Relaxed crystal structures

Rb3VSe4 (I-43m), relaxed in r2SCAN+rVV10:
{"group": "I-43m", "cell": {"a": 8.152}, "sites": [["Rb", "6b", 0, 0.5, 0.5], ["V", "2a", 0, 0, 0], ["Se", "8c", 0.1622, 0.1622, 0.1622]]}

Rb2AgVSe4 (Fddd), relaxed in r2SCAN+rVV10:
{"group": "Fddd", "origin": 2, "cell": {"a": 5.975, "b": 13.655, "c": 23.702}, "sites": [["Ag", "8a", 0.125, 0.125, 0.125], ["V", "8b", 0.125, 0.125, 0.625], ["Rb", "16g", 0.125, 0.125, 0.4429], ["Se", "32h", 0.8343, 0.2253, 0.1827]]}

Rb2Pd3Se4 (Fmmm), relaxed in r2SCAN+rVV10:
{"group": "Fmmm", "cell": {"a": 6.393, "b": 10.995, "c": 13.518}, "sites": [["Pd", "4a", 0, 0, 0], ["Pd", "8e", 0.25, 0.25, 0], ["Rb", "8i", 0, 0, 0.3496], ["Se", "16m", 0, 0.1671, 0.1218]]}

K2Pd3Se4 (Fmmm), no spin, relaxed in r2SCAN+rVV10:
{"group": "Fmmm", "cell": {"a": 6.269, "b": 10.976, "c": 13.068}, "sites": [["Pd", "4a", 0, 0, 0], ["Pd", "8e", 0.25, 0.25, 0], ["K", "8i", 0, 0, 0.3522], ["Se", "16m", 0, 0.1653, 0.1274]]}

RbTaSe3 (P63mc), relaxed in r2SCAN+rVV10:
{"group": "P6_3mc", "cell": {"a": 7.359, "c": 6.113}, "sites": [["Rb", "2b", "1/3", "2/3", 0.75], ["Ta", "2a", 0, 0, 0.0461], ["Se", "6c", 0.1644, 0.8356, 0.2553]]}

RbPaSe3 (P63/mmc), relaxed in r2SCAN+rVV10:
{"group": "P6_3/mmc", "cell": {"a": 7.443, "c": 7.146}, "sites": [["Rb", "2d", "1/3", "2/3", 0.75], ["Pa", "2a", 0, 0, 0], ["Se", "6h", 0.1657, 0.3314, 0.25]]}

RbPaSe3 (Pm-3m), relaxed in r2SCAN+rVV10:
{"group": "Pm-3m", "cell": {"a": 5.474}, "sites": [["Rb", "1a", 0, 0, 0], ["Pa", "1b", 0.5, 0.5, 0.5], ["Se", "3c", 0, 0.5, 0.5]]}

Rb2PaTaSe6 (Fm-3m), relaxed in r2SCAN+rVV10:
{"group": "Fm-3m", "cell": {"a": 10.564}, "sites": [["Rb", "8c", 0.25, 0.25, 0.25], ["Pa", "4a", 0, 0, 0], ["Ta", "4b", 0.5, 0.5, 0.5], ["Se", "24e", 0.2585, 0, 0]]}

Rb2PaTaSe6 (R3m), no spin, relaxed in r2SCAN+rVV10:
{"group": "R3m", "cell": {"a": 7.471, "c": 18.333}, "sites": [["Pa", "3a", 0, 0, 0.003], ["Ta", "3a", 0, 0, 0.5056], ["Rb", "3a", 0, 0, 0.2431], ["Rb", "3a", 0, 0, 0.7431], ["Se", "9b", 0.1759, 0.8241, 0.078], ["Se", "9b", 0.831, 0.169, 0.9059]]}

RbPaSe3 (R-3m), relaxed in r2SCAN+rVV10:
{"group": "R-3m", "cell": {"a": 7.622, "c": 31.018}, "sites": [["Rb", "3a", 0, 0, 0], ["Rb", "6c", 0, 0, 0.2248], ["Pa", "3b", 0, 0, 0.5], ["Pa", "6c", 0, 0, 0.3847], ["Se", "9e", 0.5, 0, 0], ["Se", "18h", 0.8381, 0.1619, 0.4424]]}

RbPaSe3 (P63cm), no spin, relaxed in r2SCAN+rVV10:
{"group": "P6_3cm", "cell": {"a": 12.798, "c": 7.203}, "sites": [["Pa", "2a", 0, 0, 0.07], ["Pa", "4b", "1/3", "2/3", 0.9023], ["Rb", "6c", 0.3349, 0, 0.7244], ["Se", "6c", 0.1662, 0, 0.3194], ["Se", "12d", 0.501, 0.6698, 0.1525]]}

Rb2PaTaSe6 (P63mc), no spin, relaxed in r2SCAN+rVV10:
{"group": "P6_3mc", "cell": {"a": 7.512, "c": 12.666}, "sites": [["Rb", "2a", 0, 0, 0.494], ["Rb", "2b", "1/3", "2/3", 0.2346], ["Ta", "2b", "1/3", "2/3", 0.5976], ["Pa", "2b", "1/3", "2/3", 0.8649], ["Se", "6c", 0.4951, 0.5049, 0.4901], ["Se", "6c", 0.1733, 0.8267, 0.7248]]}

Rb2PaTaSe6 (P-6m2), relaxed in r2SCAN:
{"group": "P-6m2", "cell": {"a": 7.572, "c": 12.692}, "sites": [["Rb", "2g", 0, 0, 0.2534], ["Rb", "1e", "2/3", "1/3", 0], ["Rb", "1d", "1/3", "2/3", 0.5], ["Ta", "2h", "1/3", "2/3", 0.1225], ["Pa", "2i", "2/3", "1/3", 0.3564], ["Se", "3j", 0.1769, 0.8231, 0], ["Se", "6n", 0.4936, 0.5064, 0.2377], ["Se", "3k", 0.8275, 0.1725, 0.5]]}

Rb2PaTaSe6 (P63mc), relaxed in r2SCAN+rVV10:
{"group": "P6_3mc", "cell": {"a": 7.511, "c": 12.677}, "sites": [["Rb", "2a", 0, 0, 0.494], ["Rb", "2b", "1/3", "2/3", 0.2343], ["Ta", "2b", "1/3", "2/3", 0.5965], ["Pa", "2b", "1/3", "2/3", 0.8637], ["Se", "6c", 0.4953, 0.5047, 0.4892], ["Se", "6c", 0.1733, 0.8267, 0.7237]]}

Rb2PaTaSe6 (P63mc), relaxed in r2SCAN:
{"group": "P6_3mc", "cell": {"a": 7.593, "c": 12.686}, "sites": [["Rb", "2a", 0, 0, 0.494], ["Rb", "2b", "1/3", "2/3", 0.2315], ["Ta", "2b", "1/3", "2/3", 0.5934], ["Pa", "2b", "1/3", "2/3", 0.8624], ["Se", "6c", 0.4944, 0.5056, 0.4854], ["Se", "6c", 0.1759, 0.8241, 0.7208]]}

Rb2PaTaSe6 (P63mc), relaxed in PBEsol:
{"group": "P6_3mc", "cell": {"a": 7.472, "c": 12.61}, "sites": [["Rb", "2a", 0, 0, 0.494], ["Rb", "2b", "1/3", "2/3", 0.2316], ["Ta", "2b", "1/3", "2/3", 0.5936], ["Pa", "2b", "1/3", "2/3", 0.8596], ["Se", "6c", 0.4958, 0.5042, 0.4859], ["Se", "6c", 0.1727, 0.8273, 0.7202]]}

Rb2PaTaSe6 (P63/mmc), relaxed in r2SCAN+rVV10:
{"group": "P6_3/mmc", "cell": {"a": 7.489, "c": 26.008}, "sites": [["Rb", "2a", 0, 0, 0], ["Rb", "2b", 0, 0, 0.25], ["Rb", "4f", "1/3", "2/3", 0.8723], ["Pa", "4f", "1/3", "2/3", 0.0633], ["Ta", "4f", "1/3", "2/3", 0.1918], ["Se", "6g", 0.5, 0, 0], ["Se", "12k", 0.1716, 0.3432, 0.1324], ["Se", "6h", 0.4939, 0.9878, 0.25]]}

Rb2PaTaSe6 (P21/c), relaxed in r2SCAN+rVV10:
{"group": "P2_1/c", "cell": {"a": 7.937, "b": 15.817, "c": 9.461, "beta": 89.7}, "sites": [["Ta", "4e", 0.1248, 0.0654, 0.1706], ["Pa", "4e", 0.6314, 0.063, 0.1611], ["Rb", "4e", 0.1228, 0.8251, 0.4384], ["Rb", "4e", 0.6252, 0.8307, 0.4368], ["Se", "4e", 0.1296, 0.2023, 0.2672], ["Se", "4e", 0.6228, 0.2118, 0.2784], ["Se", "4e", 0.1058, 0.4996, 0.1768], ["Se", "4e", 0.6404, 0.4968, 0.1841], ["Se", "4e", 0.1025, 0.9028, 0.0242], ["Se", "4e", 0.6414, 0.9, 0.0253]]}
